Relaxed structures: Ag(111) on N-ended Ta2N(11−21) (ε-Fe2N structure)

The metal film is strained to fit the substrate, and the learned potential PET-MAD placed it. DFT then relaxed the substrate's upper half and the film's two nearest planes, with the rest of the film rigid.

The substrate's slab alone (24 N and 48 Ta atoms), relaxed in r2SCAN+rVV10:
72
Lattice="7.2167 0 0 2.8489 14.1494 0 0 0 28.2951" pbc="T T F"
N 1.862 1.575 5.519
N 7.181 3.943 5.5
N 3.287 8.649 5.519
N 8.605 11.017 5.5
Ta 6.937 1.785 5.663
Ta 5.106 4.09 5.674
Ta 3.019 6.564 5.657
Ta 8.361 8.86 5.663
Ta 6.53 11.165 5.674
Ta 4.444 13.639 5.657
Ta 3.993 1.327 5.938
Ta 2.045 3.654 5.948
Ta 7.42 6.055 5.875
Ta 5.418 8.402 5.938
Ta 3.469 10.729 5.948
Ta 8.844 13.13 5.875
N 3.555 4.91 6.831
N 4.979 11.984 6.831
Ta 1.729 1.429 7.822
Ta 5.095 6.152 7.803
Ta 3.154 8.504 7.822
Ta 6.52 13.227 7.803
Ta 7.042 3.779 7.851
Ta 8.466 10.854 7.851
N 7.208 5.921 7.96
N 8.632 12.995 7.96
Ta 5.968 0.986 8.215
Ta 4.059 3.332 8.212
Ta 2.098 5.686 8.199
Ta 7.393 8.061 8.215
Ta 5.484 10.407 8.212
Ta 3.522 12.761 8.199
N 7.47 2.177 9.187
N 3.608 6.893 9.187
N 8.894 9.252 9.187
N 5.033 13.968 9.187
Ta 3.658 1.079 10.135
Ta 7.064 5.78 10.135
Ta 5.082 8.154 10.135
Ta 8.488 12.854 10.135
Ta 1.72 3.397 10.176
Ta 3.144 10.472 10.176
N 3.84 3.192 10.396
N 5.264 10.266 10.396
Ta 0.678 0.546 10.533
Ta 4.054 5.289 10.523
Ta 2.103 7.62 10.533
Ta 5.478 12.364 10.523
Ta 5.979 2.891 10.59
Ta 7.403 9.966 10.59
N 5.6 6.584 11.441
N 7.024 13.659 11.441
Ta 5.637 0.681 12.46
Ta 3.674 2.985 12.519
Ta 7.061 7.755 12.46
Ta 5.098 10.06 12.519
Ta 1.761 5.394 12.585
Ta 3.185 12.469 12.585
Ta 0.781 2.565 12.671
Ta 6.019 4.878 12.656
Ta 2.206 9.64 12.671
Ta 7.444 11.953 12.656
Ta 2.652 0.197 12.768
N 0.534 0.436 12.829
Ta 4.076 7.272 12.768
N 1.958 7.511 12.829
N 3.858 5.105 12.854
N 5.283 12.18 12.854
N 4.121 1.351 13.6
N 7.648 4.281 13.601
N 5.545 8.425 13.6
N 9.072 11.356 13.601

The strained film alone (60 Ag atoms), relaxed in r2SCAN+rVV10:
60
Lattice="7.2167 0 0 2.8489 14.1494 0 0 0 28.2951" pbc="T T F"
Ag 1.71 0.511 15.784
Ag 4.305 1.454 15.784
Ag 6.901 2.398 15.784
Ag 2.279 3.341 15.784
Ag 4.875 4.284 15.784
Ag 7.47 5.227 15.784
Ag 2.849 6.171 15.784
Ag 5.445 7.114 15.784
Ag 8.04 8.057 15.784
Ag 3.419 9.001 15.784
Ag 6.014 9.944 15.784
Ag 8.61 10.887 15.784
Ag 3.989 11.831 15.784
Ag 6.584 12.774 15.784
Ag 9.18 13.717 15.784
Ag 3.32 0.178 18.186
Ag 5.916 1.121 18.186
Ag 1.295 2.064 18.186
Ag 3.89 3.008 18.186
Ag 6.486 3.951 18.186
Ag 1.864 4.894 18.186
Ag 4.46 5.838 18.186
Ag 7.055 6.781 18.186
Ag 2.434 7.724 18.186
Ag 5.03 8.667 18.186
Ag 7.625 9.611 18.186
Ag 3.004 10.554 18.186
Ag 5.6 11.497 18.186
Ag 8.195 12.441 18.186
Ag 3.574 13.384 18.186
Ag 0.316 0.786 20.58
Ag 2.911 1.73 20.58
Ag 5.507 2.673 20.58
Ag 0.885 3.616 20.58
Ag 3.481 4.56 20.58
Ag 6.076 5.503 20.58
Ag 1.455 6.446 20.58
Ag 4.051 7.39 20.58
Ag 6.646 8.333 20.58
Ag 2.025 9.276 20.58
Ag 4.62 10.22 20.58
Ag 7.216 11.163 20.58
Ag 2.595 12.106 20.58
Ag 5.19 13.049 20.58
Ag 7.786 13.993 20.58
Ag 1.856 0.472 22.933
Ag 4.451 1.415 22.933
Ag 7.047 2.359 22.933
Ag 2.426 3.302 22.933
Ag 5.021 4.245 22.933
Ag 7.617 5.189 22.933
Ag 2.996 6.132 22.933
Ag 5.591 7.075 22.933
Ag 8.187 8.018 22.933
Ag 3.565 8.962 22.933
Ag 6.161 9.905 22.933
Ag 8.756 10.848 22.933
Ag 4.135 11.792 22.933
Ag 6.731 12.735 22.933
Ag 9.326 13.678 22.933
